Relaxed structures: amorphous SiO2/HfO2 with an oxide layer of 75% Nb and 25% In

Each slab has the added oxide between SiO2 below and HfO2 above. Learned potentials melted, quenched and relaxed it. DFT then relaxed only its middle, for up to 12 steps.

A slab (Hf24In2Nb6O114Si24), relaxed in r2SCAN:
170
Lattice="10.5 0 0 0 10.5 0 0 0 30" pbc="T T F"
O 4.05 3.231 5.383
O 6.595 4.036 5.455
O 1.349 4.02 5.635
O 7.47 6.649 5.646
O 6.12 1.372 5.792
O 5.039 7.69 5.801
O 3.249 5.728 5.865
Si 5.555 2.891 5.967
O 6.96 9.418 6.002
Si 2.902 4.169 6.115
O 9.084 4.483 6.054
Si 7.578 5.099 6.22
Si 6.583 7.89 6.282
O 8.576 0.774 6.474
Si 0.034 3.964 6.62
Si 3.808 7.034 6.63
Si 7.029 0.372 6.728
O 2.605 8.134 6.739
O 0.008 2.388 7.007
O 0.534 10.145 6.971
Si 9.966 0.881 7.284
O 5.448 2.96 7.574
Si 1.488 8.949 7.625
O 2.979 3.756 7.706
O 0.316 5.029 7.811
O 6.995 5.216 7.755
O 6.71 7.757 7.906
O 4.504 6.445 8.004
O 0.514 7.755 8.181
O 6.599 0.377 8.353
Si 4.164 3.02 8.531
Si 6.077 6.374 8.473
O 2.411 9.719 8.711
O 9.461 0.794 8.813
Si 0.559 6.25 8.822
O 3.743 1.508 8.939
O 1.4 1.472 9.368
Si 2.668 0.533 9.569
O 1.911 6.254 9.661
Si 6.956 0.71 9.893
Si 10.423 1.618 9.893
O 9.869 5.886 9.926
O 4.607 3.636 9.977
O 7.621 2.219 10.098
O 10.327 3.225 10.083
O 5.827 6.303 10.11
O 7.945 10.171 10.665
O 5.607 0.62 10.762
Si 10.133 4.612 10.93
O 3.068 0.091 11.069
O 10.351 0.738 11.235
Si 1.79 6.531 11.27
Si 4.874 6.402 11.474
O 3.327 6.913 11.505
Si 7.856 2.84 11.608
Si 4.903 3.461 11.587
Si 8.957 0.163 11.832
Si 4.413 0.575 11.849
O 8.827 4.154 11.793
O 0.96 5.159 11.773
O 0.966 7.844 11.81
O 6.423 3.29 12.093
O 4.144 2.159 12.222
O 4.619 4.943 12.155
O 5.574 7.495 12.435
O 8.367 1.559 12.485
O 9.331 9.36 12.68
O 4.769 10.008 13.021
Si 0.023 8.331 13.05
O 9.868 6.942 13.586
Si 5.095 8.51 13.627
O 3.715 7.904 14.344
O 0.811 9.073 14.277
O 6.282 8.501 14.718
O 8.185 0.73 14.855
O 9.726 4.208 15.069
Nb 10.081 6.025 15.227
In 9.288 2.359 15.635
O 2.816 0.038 15.723
O 1.273 6.48 15.83
O 0.56 1.397 15.918
O 4.926 3.326 15.911
Nb 0.716 10.032 15.957
Nb 3.071 7.566 16.101
O 5.67 0.557 16.177
O 8.746 6.731 16.176
In 6.695 7.277 16.306
Nb 7.519 0.169 16.454
O 3.86 5.932 16.505
O 9.527 9.796 16.517
O 4.326 8.625 16.919
Nb 4.023 0.257 17.032
O 1.684 8.745 17.123
O 6.466 5.453 17.22
O 7.922 1.86 17.25
Nb 4.807 4.358 17.258
O 7.177 8.973 17.317
O 3.28 1.862 17.7
O 5.863 3.564 18.819
O 3.422 4.208 18.814
O 0.825 0.224 18.93
O 5.932 0.278 18.928
O 3.407 10.188 18.906
O 0.814 3.713 18.97
O 0.64 7.082 19.041
O 8.429 0.161 19.139
O 8.393 3.759 19.128
O 3.127 7.135 19.079
O 5.907 7.247 19.084
O 8.374 7.157 19.097
Hf 1.838 1.964 19.165
Hf 7.225 1.945 19.344
Hf 7.158 5.498 19.323
Hf 1.829 8.822 19.298
Hf 7.127 8.931 19.402
Hf 1.842 5.487 19.465
Hf 4.572 0.184 20.53
Hf 4.542 3.69 20.538
Hf 9.843 0.193 20.555
Hf 9.802 3.685 20.573
Hf 4.514 7.223 20.552
Hf 9.747 7.167 20.569
O 0.401 1.945 20.747
O 5.662 5.376 20.715
O 0.393 8.938 20.741
O 3.12 1.968 20.763
O 5.68 1.98 20.785
O 5.652 9.002 20.839
O 0.408 5.4 20.894
O 8.397 1.949 21.013
O 8.381 5.456 21.031
O 3.1 8.915 21.017
O 8.399 8.904 21.032
O 3.12 5.398 21.054
O 4.277 0.186 22.685
O 9.526 0.187 22.678
O 4.275 3.682 22.686
O 9.524 3.684 22.68
O 4.272 7.18 22.679
O 9.522 7.182 22.674
O 1.747 0.185 22.879
O 6.994 0.181 22.875
O 1.745 3.683 22.879
O 6.994 3.681 22.878
O 1.741 7.183 22.868
O 6.992 7.182 22.868
Hf 2.861 1.935 23.169
Hf 8.11 1.932 23.163
Hf 2.858 5.435 23.163
Hf 8.108 5.433 23.157
Hf 2.858 8.932 23.161
Hf 8.108 8.932 23.155
Hf 0.272 0.182 24.266
Hf 5.523 0.179 24.27
Hf 0.27 3.683 24.268
Hf 5.522 3.681 24.271
Hf 0.269 7.182 24.26
Hf 5.521 7.18 24.263
O 4.224 1.935 24.649
O 9.473 1.935 24.64
O 4.223 5.435 24.64
O 9.471 5.438 24.636
O 4.224 8.931 24.635
O 9.473 8.934 24.631
O 1.415 1.933 24.693
O 6.667 1.929 24.689
O 1.414 5.435 24.687
O 6.666 5.433 24.685
O 1.416 8.93 24.685
O 6.668 8.928 24.685

A slab (Hf24In2Nb6O114Si24), relaxed in r2SCAN:
170
Lattice="10.5 0 0 0 10.5 0 0 0 30" pbc="T T F"
O 5.556 5.339 5.444
O 2.915 6.08 5.471
O 3.831 10.454 5.483
O 4.749 7.971 5.564
O 6.627 9.704 5.587
O 1.243 9.675 5.718
Si 4.431 6.442 5.949
O 7.293 3.114 5.996
O 9.223 9.119 5.986
Si 5.069 9.499 6.023
O 1.045 4.351 6.105
O 0.517 7.113 6.103
Si 2.395 0.167 6.281
O 1.891 1.73 6.336
O 9.864 2.401 6.407
Si 6.113 4.17 6.442
Si 1.555 5.878 6.36
Si 0.204 8.68 6.494
Si 7.862 9.688 6.664
Si 0.844 2.901 6.841
O 4.822 3.277 6.915
Si 8.362 2.306 6.973
O 8.015 0.734 7.152
O 4.457 6.346 7.563
O 5.171 9.845 7.622
O 6.718 4.893 7.781
O 2.683 10.059 7.768
O 1.917 5.953 7.941
O 7.599 8.615 7.879
O 0.293 8.938 8.101
O 8.348 3.036 8.444
Si 4.509 2.993 8.494
O 0.941 3.118 8.454
Si 3.371 5.82 8.626
Si 4.021 10.445 8.604
O 3.85 1.557 8.693
Si 7.117 3.914 9.025
O 3.652 4.265 9.044
O 5.894 2.905 9.322
Si 7.692 8.688 9.531
Si 0.286 8.492 9.67
O 3.525 6.831 9.838
Si 0.702 3.007 10.033
O 4.003 9.774 10.045
O 0.645 6.972 10.103
O 6.972 7.362 10.117
O 9.233 8.728 10.074
O 6.99 9.977 10.246
O 7.293 4.805 10.365
O 9.903 2.163 10.502
O 1.392 9.36 10.496
O 1.975 2.222 10.66
O 0.553 4.473 10.676
Si 6.766 6.139 11.145
Si 2.877 9.465 11.168
Si 0.879 5.906 11.304
Si 3.705 6.7 11.435
O 5.205 6.106 11.674
Si 7.058 10.492 11.802
O 2.407 5.835 11.902
O 3.44 8.194 11.999
O 8.52 0.629 12.107
O 5.847 1.03 12.123
Si 9.6 1.825 12.075
O 2.817 0.187 12.205
Si 2.057 1.611 12.153
O 7.685 6.28 12.479
O 10.377 6.314 12.502
O 0.561 1.42 12.73
O 6.953 9.23 12.823
O 3.112 2.586 12.926
O 9.088 3.097 12.866
O 6.087 3.412 13.377
Si 9.038 6.435 13.367
Nb 4.853 2.059 13.452
O 8.93 7.791 14.273
In 7.893 3.586 14.352
O 4.681 0.456 14.504
O 8.988 5.324 14.564
Nb 7.048 8.593 14.626
O 5.2 8.29 14.858
O 4.542 2.823 15.318
O 6.991 9.972 15.712
O 3.51 6.398 15.892
O 0.64 6.737 15.901
O 7.21 6.888 15.928
O 2.737 9.235 15.97
Nb 4.536 9.809 16.009
O 7.185 2.798 16.126
Nb 9.199 6.562 16.374
Nb 2.226 7.431 16.578
Nb 5.51 2.735 16.845
In 5.416 6.548 16.865
O 4.72 0.93 17.22
O 5.005 4.545 17.35
O 9.28 5.009 17.297
O 9.375 8.117 17.324
O 4.876 8.496 17.419
O 2.53 7.204 18.401
O 5.55 2.777 19.028
O 7.996 6.501 19.048
O 3.044 2.903 19.084
O 8.214 2.906 19.134
O 5.165 6.46 19.133
O 2.937 10.017 19.103
O 0.188 2.973 19.176
O 0.044 6.484 19.248
O 0.167 10.032 19.185
O 8.189 10.07 19.161
Hf 4.293 4.514 19.361
Hf 9.344 4.714 19.401
Hf 9.325 8.291 19.392
O 5.421 10.005 19.396
Hf 4.125 1.144 19.512
Hf 4.167 8.377 19.455
Hf 9.401 1.229 19.568
O 2.656 4.958 20.457
Hf 1.56 3.029 20.601
Hf 6.758 6.495 20.628
Hf 1.534 9.983 20.646
Hf 6.871 2.93 20.691
Hf 1.41 6.557 20.673
Hf 6.867 9.981 20.728
O 2.669 8.171 20.846
O 2.655 1.242 20.928
O 7.914 4.744 20.882
O 7.916 8.205 20.904
O 7.99 1.235 21.046
O 5.393 4.606 21.033
O 0.17 1.256 21.139
O 5.412 1.322 21.146
O 0.178 4.714 21.117
O 5.403 8.161 21.123
O 0.127 8.28 21.11
O 1.308 2.982 22.793
O 6.558 2.982 22.791
O 1.309 6.482 22.795
O 6.559 6.483 22.793
O 1.312 9.976 22.798
O 6.559 9.979 22.794
O 4.031 2.99 22.987
O 9.28 2.981 22.985
O 4.03 6.492 22.989
O 9.281 6.485 22.989
O 4.031 9.987 22.988
O 9.283 9.981 22.988
Hf 5.146 1.238 23.274
Hf 10.397 1.232 23.276
Hf 5.146 4.74 23.275
Hf 10.396 4.733 23.276
Hf 5.149 8.239 23.277
Hf 10.4 8.233 23.28
Hf 2.561 2.988 24.377
Hf 7.809 2.981 24.375
Hf 2.56 6.488 24.381
Hf 7.811 6.482 24.378
Hf 2.563 9.986 24.382
Hf 7.812 9.981 24.378
O 6.513 1.236 24.749
O 6.515 4.736 24.749
O 1.265 1.238 24.75
O 3.707 1.239 24.799
O 8.956 1.232 24.8
O 1.265 4.738 24.751
O 3.707 4.739 24.801
O 8.956 4.73 24.799
O 1.269 8.233 24.756
O 3.712 8.24 24.808
O 6.519 8.233 24.751
O 8.961 8.233 24.806

A slab (Hf24In2Nb6O114Si24), relaxed in r2SCAN:
170
Lattice="10.5 0 0 0 10.5 0 0 0 30" pbc="T T F"
O 7.792 6.409 5.452
O 9.318 0.576 5.566
O 4.4 3.028 5.642
O 6.5 4.325 5.605
O 5.131 6.697 5.56
O 0.735 9.336 5.59
O 9.634 3.344 5.736
O 1.735 3.892 5.827
O 2.828 7.731 5.849
O 7.236 1.981 5.891
O 10.344 5.91 5.943
Si 6.416 5.857 6.027
Si 8.843 1.992 6.226
Si 5.953 2.95 6.207
O 9.013 8.357 6.205
Si 0.259 4.372 6.346
Si 9.833 9.723 6.302
Si 9.035 6.769 6.407
Si 2.049 9.017 6.447
Si 3.193 3.701 6.555
O 2.794 10.474 6.554
Si 3.943 6.858 6.662
O 3.531 5.275 7.036
O 3.059 2.506 7.678
O 6.294 5.914 7.656
O 9.304 1.963 7.795
O 5.747 2.725 7.796
Si 2.815 0.906 7.907
O 4.352 7.884 7.899
O 1.593 8.544 7.93
O 9.842 10.011 7.902
O 0.318 4.396 7.974
O 8.743 6.346 7.98
Si 10.226 0.905 8.629
O 1.346 0.961 8.598
O 3.918 0.04 8.792
Si 7.461 5.685 8.758
O 7.516 4.09 9.075
Si 4.211 8.946 9.163
Si 6.274 3.081 9.284
O 1.426 6.459 9.346
Si 0.661 5.046 9.396
Si 1.512 8.062 9.456
O 5.57 8.894 10.023
O 5.054 3.802 10.088
O 1.621 3.959 10.116
O 2.959 8.453 10.089
O 9.786 0.732 10.171
O 7.133 6.385 10.157
O 6.813 1.875 10.253
O 0.303 8.769 10.255
O 9.869 5.291 10.352
O 8.155 9.221 10.54
Si 9.654 9.758 10.87
Si 6.678 9.07 11.185
Si 1.787 3.685 11.695
Si 4.858 3.968 11.7
Si 6.59 1.544 11.838
Si 7.009 6.228 11.77
O 1.627 2.081 11.971
Si 9.983 5.573 11.967
O 6.313 10.456 11.995
O 3.299 4.186 12.081
O 5.784 5.225 12.177
O 6.689 7.776 12.201
O 5.407 2.551 12.344
O 0.22 6.93 12.347
O 8.392 5.625 12.414
O 0.51 4.366 12.464
O 9.847 9.91 12.458
O 7.893 1.85 12.85
O 2.204 9.79 12.86
In 0.548 8.567 13.395
Nb 1.776 0.925 13.483
O 2.969 2.381 14.159
Nb 8.669 1.562 14.531
O 0.135 0.803 14.567
O 9.719 3.166 14.902
O 0.417 5.625 15.045
O 8.092 10.261 15.1
O 2.588 0.388 15.289
O 1.012 8.422 15.46
O 7.51 2.28 15.721
Si 0.108 4.204 15.766
Nb 2.959 2.207 16.03
O 1.456 3.393 16.246
O 4.674 2.669 16.393
In 0.911 10.267 16.412
Hf 0.386 6.863 16.604
O 9.175 8.038 16.721
Nb 7.878 9.414 16.782
O 6.464 8.022 17.011
O 9.903 4.9 17.112
O 2.289 6.088 17.109
O 9.569 0.121 17.324
Hf 6.491 2.965 17.303
O 6.117 4.98 17.272
O 6.836 0.398 17.548
O 2.28 1.018 17.594
Nb 6.125 6.578 18.159
O 4.279 7.029 18.634
O 8.02 3.643 18.748
O 0.454 6.745 18.739
Nb 2.603 5.601 18.824
O 5.638 2.24 18.922
O 3.857 4.27 18.892
O 7.951 6.432 18.88
O 0.957 9.29 18.945
O 7.929 9.168 19.046
O 1.036 4.301 19.167
Hf 9.545 5.126 19.158
O 4.376 9.83 19.267
Hf 9.65 10.432 19.328
Hf 2.471 0.156 19.416
Hf 6.279 0.259 19.563
O 0.555 1.228 19.887
O 8.2 1.099 19.98
O 6.055 6.958 20.235
O 2.583 6.842 20.414
O 2.921 1.76 20.459
Hf 0.787 7.855 20.507
Hf 4.352 8.137 20.471
Hf 7.621 2.884 20.623
Hf 4.498 3.062 20.557
Hf 7.909 7.794 20.576
Hf 1.141 2.976 20.655
O 9.605 6.624 20.81
O 9.603 3.824 20.914
O 9.678 9.226 21.009
O 2.54 9.309 21.043
O 5.989 1.574 21.118
O 6.133 4.205 21.066
O 6.19 9.283 21.063
O 2.723 4.152 21.164
O 0.891 2.913 22.718
O 4.389 2.914 22.718
O 7.89 2.915 22.719
O 0.891 8.165 22.71
O 4.392 8.166 22.709
O 7.893 8.166 22.711
O 0.891 0.192 22.907
O 4.396 0.193 22.906
O 7.894 0.195 22.904
O 0.892 5.44 22.908
O 4.388 5.44 22.905
O 7.89 5.442 22.907
Hf 2.64 4.323 23.2
Hf 6.139 4.326 23.197
Hf 9.64 4.325 23.199
Hf 2.644 9.577 23.19
Hf 6.144 9.577 23.191
Hf 9.642 9.577 23.193
Hf 0.892 1.66 24.301
Hf 4.394 1.661 24.3
Hf 7.893 1.661 24.301
Hf 0.893 6.913 24.295
Hf 4.391 6.913 24.293
Hf 7.891 6.914 24.295
O 2.644 0.511 24.72
O 6.146 0.514 24.722
O 9.64 0.512 24.725
O 2.639 2.954 24.676
O 6.137 2.958 24.673
O 9.643 2.956 24.673
O 2.642 5.764 24.724
O 6.139 5.768 24.719
O 9.64 5.766 24.722
O 2.64 8.206 24.663
O 6.142 8.209 24.665
O 9.644 8.207 24.667

A slab (Hf24In2Nb6O114Si24), relaxed in r2SCAN:
170
Lattice="10.5 0 0 0 10.5 0 0 0 30" pbc="T T F"
O 3.676 7.601 5.372
O 3.082 10.198 5.505
O 5.307 5.463 5.587
O 2.122 2.226 5.668
O 2.661 4.949 5.662
O 0.123 4.007 5.863
O 5.762 9.239 5.878
Si 3.829 6.07 5.969
O 0.396 0.261 6.096
O 7.866 4.524 6.12
O 7.292 7.121 6.112
Si 4.127 9.036 6.051
Si 1.979 0.696 6.244
O 8.884 2.026 6.221
Si 1.704 3.715 6.225
O 8.358 9.813 6.175
Si 9.169 3.607 6.546
Si 6.698 5.622 6.468
Si 7.172 8.71 6.544
Si 9.377 0.523 6.674
O 3.804 6.419 7.551
O 4.008 9.13 7.667
O 2.336 0.606 7.839
O 1.901 3.538 7.827
O 6.119 5.39 8.019
O 9.402 3.874 8.131
O 7.287 8.563 8.178
O 9.405 0.626 8.301
O 8.967 6.445 8.415
Si 4.685 5.792 8.743
Si 3.455 10.267 8.663
Si 9.754 5.168 9.036
O 0.86 5.498 9.088
Si 8.414 7.812 9.089
O 4.608 0.813 9.185
Si 2.038 4.379 9.168
O 9.715 8.804 9.311
O 3.606 4.744 9.393
Si 9.823 10.393 9.674
O 2.762 9.44 9.839
O 0.726 0.617 10.023
O 5.113 6.678 10.026
O 1.558 3.386 10.291
O 7.862 7.469 10.543
O 9.368 4.626 10.551
Si 4.316 1.167 10.811
Si 1.228 1.92 10.842
O 8.892 0.134 10.979
O 2.776 1.504 11.199
O 5.343 2.238 11.386
Si 3.023 9.32 11.412
Si 4.795 6.899 11.6
O 4.424 10.213 11.647
O 10.426 2.318 11.721
O 3.401 7.736 11.672
O 7.818 2.892 11.834
Si 9.323 3.53 11.781
Si 7.594 7.559 12.125
O 5.971 7.855 12.223
O 1.803 9.582 12.379
O 6.884 0.529 12.514
Si 6.543 2.186 12.501
O 4.637 5.574 12.48
Si 8.46 10.45 12.523
O 8.238 8.875 12.812
O 7.998 6.25 12.902
O 9.587 4.148 13.23
O 0.136 7.059 13.304
In 1.99 7.943 13.583
In 5.52 9.867 13.733
O 9.156 0.667 13.764
O 6.063 2.486 13.986
Si 4.088 5.318 14.019
Nb 9.565 5.844 14.087
O 3.707 3.769 14.189
O 2.673 6.072 14.191
O 4.1 8.518 14.284
O 3.972 0.535 14.641
O 5.241 5.837 15.067
Hf 4.417 2.322 15.248
O 0.463 5.114 15.361
O 6.752 10.293 15.443
O 8.672 6.46 15.604
O 1.944 7.966 15.676
O 9.764 9.152 15.712
Hf 9.007 0.429 15.766
Hf 3.454 9.368 16.032
Nb 1.768 6.134 16.178
O 1.832 10.357 16.451
O 10.431 1.506 16.71
O 2.696 2.286 16.74
O 3.273 5.356 16.769
O 7.603 1.741 16.852
Nb 5.552 6.168 16.961
Hf 9.113 7.829 16.974
Si 1.46 1.231 17.148
O 5.134 2.595 17.112
O 6.737 4.643 17.108
O 4.588 0.085 17.219
O 4.363 7.867 17.196
Nb 6.456 0.127 17.421
O 8.085 9.678 17.518
O 0.507 6.944 17.552
O 7.039 7.291 17.57
Nb 7.08 3.108 18.152
Nb 3.739 2.489 18.549
O 4.923 5.866 18.693
O 1.832 1.227 18.784
O 8.673 3.628 18.915
O 2.673 3.842 19.036
O 2.418 9.063 18.96
O 5.806 9.309 19.011
O 6.646 1.204 19.115
O 9.318 8.118 19.057
O 5.538 3.487 19.304
Hf 4.135 7.837 19.263
Hf 0.754 7.763 19.523
Hf 7.375 7.971 19.647
O 2.585 6.706 19.887
O 4.021 1.292 20.083
O 7.788 6.091 20.133
O 0.214 6.081 20.407
Hf 2.302 10.429 20.415
O 5.582 7.2 20.535
Hf 5.746 0.095 20.635
Hf 9.175 4.683 20.622
Hf 5.795 5.141 20.639
Hf 2.077 4.927 20.679
O 0.765 9.23 20.966
O 4.017 9.376 20.999
O 0.476 3.739 21.133
O 7.323 9.37 21.088
O 7.37 3.905 21.223
O 3.973 4.371 21.209
O 2.213 0.004 22.771
O 5.714 0.007 22.765
O 9.204 0.006 22.767
O 2.216 5.256 22.775
O 5.718 5.258 22.777
O 9.207 5.257 22.779
O 2.218 2.727 22.964
O 5.715 2.73 22.969
O 9.213 2.73 22.967
O 2.217 7.977 22.967
O 5.719 7.976 22.97
O 9.216 7.976 22.967
Hf 0.466 3.843 23.256
Hf 3.967 3.843 23.258
Hf 7.464 3.847 23.261
Hf 0.465 9.091 23.252
Hf 3.969 9.091 23.251
Hf 7.466 9.092 23.251
Hf 2.216 1.254 24.354
Hf 5.714 1.252 24.354
Hf 9.212 1.256 24.353
Hf 2.217 6.506 24.359
Hf 5.718 6.505 24.363
Hf 9.215 6.507 24.363
O 0.467 5.209 24.731
O 3.966 5.209 24.733
O 7.463 5.21 24.741
O 0.458 10.459 24.724
O 3.968 10.457 24.724
O 7.461 10.46 24.725
O 0.467 2.4 24.776
O 3.963 2.399 24.783
O 7.464 2.401 24.783
O 0.467 7.652 24.781
O 3.967 7.651 24.781
O 7.469 7.654 24.785

A slab (Hf24In2Nb6O114Si24), relaxed in r2SCAN:
170
Lattice="10.5 0 0 0 10.5 0 0 0 30" pbc="T T F"
O 2.317 4.683 5.483
O 10.159 4.002 5.646
O 4.77 3.497 5.677
O 4.715 6.122 5.754
O 7.372 3.883 6.035
Si 3.841 4.795 6.076
O 1.594 2.268 6.257
Si 1.159 3.825 6.272
O 6.919 7.622 6.288
O 6.469 1.469 6.509
O 2.811 0.039 6.63
Si 6.066 3.047 6.56
Si 8.874 3.632 6.597
O 8.157 9.908 6.63
Si 5.41 7.195 6.764
O 4.389 8.449 6.832
O 8.982 2.022 6.891
O 9.612 7.793 7.044
Si 7.846 0.887 7.186
Si 8.081 8.376 7.171
Si 2.26 1.358 7.406
Si 3.17 9.232 7.523
O 3.602 4.779 7.675
O 1.856 8.238 7.689
O 1.033 4.197 7.859
O 8.996 4.578 7.92
O 5.712 3.369 8.132
O 3.384 2.216 8.218
Si 0.318 7.854 8.165
O 5.585 6.609 8.279
O 1.217 0.791 8.509
Si 4.162 3.597 8.617
O 7.567 8.204 8.731
O 7.768 0.681 8.772
Si 10.361 4.846 8.773
O 0.245 6.421 8.938
O 3.718 9.927 8.899
O 10.392 9.069 9.141
Si 6.749 6.937 9.382
O 7.381 5.464 9.706
Si 0.732 10.343 9.752
O 5.602 0.858 10.022
O 3.879 3.933 10.147
Si 7.148 1.251 10.176
O 10.2 4.165 10.213
Si 4.291 10.459 10.324
O 7.348 2.874 10.47
O 10.25 0.699 10.705
O 1.781 9.527 10.699
Si 7.157 4.417 10.93
O 4.004 6.489 10.876
O 6.405 7.434 10.875
O 4.572 9.13 11.159
O 7.801 0.47 11.432
O 3.538 0.944 11.386
Si 4.145 4.94 11.387
Si 4.955 7.645 11.55
O 5.749 4.648 11.713
Si 10.02 4.773 11.686
O 0.518 6.061 11.835
Si 9.315 0.151 11.942
In 0.803 8.159 11.851
O 8.385 4.913 12.001
O 9.569 9.101 12.294
O 3.079 4.765 12.582
O 0.064 3.84 12.879
Si 3.777 1.007 12.991
O 4.806 7.451 13.13
O 9.676 1.016 13.27
O 5.132 1.816 13.474
O 2.521 1.89 13.547
Hf 1.507 5.332 13.715
O 1.682 7.737 13.745
O 3.736 10.049 13.693
O 8.029 3.193 14.306
O 10.124 6.078 14.302
Hf 9.823 2.505 14.444
Hf 8.12 5.346 14.451
Hf 3.661 8.269 14.49
O 6.087 4.799 14.612
O 7.415 7.12 14.625
Nb 5.71 3.055 14.887
Si 2.455 2.526 15.033
O 1.232 3.622 15.014
O 2.819 6.084 15.203
O 3.814 3.296 15.395
In 0.175 7.812 15.386
O 7.736 9.816 15.915
O 2.007 1.336 16.004
O 5.064 8.156 15.957
O 0.273 9.818 16.127
O 9.568 1.734 16.299
O 8.693 5.066 16.327
O 2.812 9.257 16.252
Hf 7.152 7.932 16.371
O 6.069 2.555 16.578
Si 1.716 10.395 16.666
O 9.145 7.749 16.775
O 0.807 6.213 16.941
Nb 8.909 0.17 17.051
Nb 2.834 5.648 17.065
O 4.783 5.458 17.258
O 4.824 0.453 17.487
Nb 4.553 9.2 17.669
Nb 9.602 5.945 17.768
O 2.433 4.146 18.08
O 7.396 6.47 18.144
O 2.969 7.198 18.092
O 6.282 8.742 18.107
O 1.794 0.097 18.247
O 7.498 0.921 18.245
Hf 5.773 2.056 18.613
O 7.086 3.752 18.61
O 9.475 9.984 18.708
Nb 5.851 5.333 18.792
O 9.74 4.538 18.977
O 9.621 7.139 19.367
O 4.8 3.887 19.499
O 3.997 9.22 19.518
O 4.015 1.648 19.624
O 4.972 6.636 19.817
Hf 2.605 0.268 20.03
Hf 2.869 3.592 20.025
Hf 8.334 0.4 20.093
Hf 8.422 3.576 20.13
Hf 7.869 7.349 20.051
Hf 3.047 7.371 20.149
O 9.492 1.968 20.25
O 6.89 1.952 20.511
O 2.185 5.518 20.523
O 1.721 2.052 20.609
O 7.231 5.465 20.585
O 1.792 8.921 20.643
O 7.278 9.139 20.631
O 3.033 0.265 22.234
O 8.284 0.258 22.242
O 3.031 3.767 22.239
O 8.281 3.764 22.242
O 3.026 7.274 22.236
O 8.278 7.263 22.241
O 0.507 0.266 22.429
O 5.758 0.265 22.435
O 0.505 3.767 22.43
O 5.758 3.765 22.436
O 0.502 7.268 22.43
O 5.753 7.266 22.433
Hf 1.623 2.016 22.72
Hf 6.873 2.014 22.728
Hf 1.619 5.519 22.721
Hf 6.87 5.517 22.727
Hf 1.622 9.017 22.718
Hf 6.871 9.015 22.726
Hf 4.286 0.264 23.82
Hf 9.541 0.262 23.822
Hf 4.286 3.764 23.823
Hf 9.538 3.764 23.823
Hf 4.283 7.267 23.821
Hf 9.536 7.265 23.823
O 0.187 2.014 24.243
O 2.994 2.018 24.191
O 5.434 2.014 24.248
O 8.247 2.017 24.197
O 0.184 5.516 24.245
O 2.991 5.521 24.192
O 5.431 5.516 24.249
O 8.244 5.517 24.196
O 0.186 9.016 24.245
O 2.993 9.021 24.192
O 5.434 9.013 24.248
O 8.244 9.014 24.199
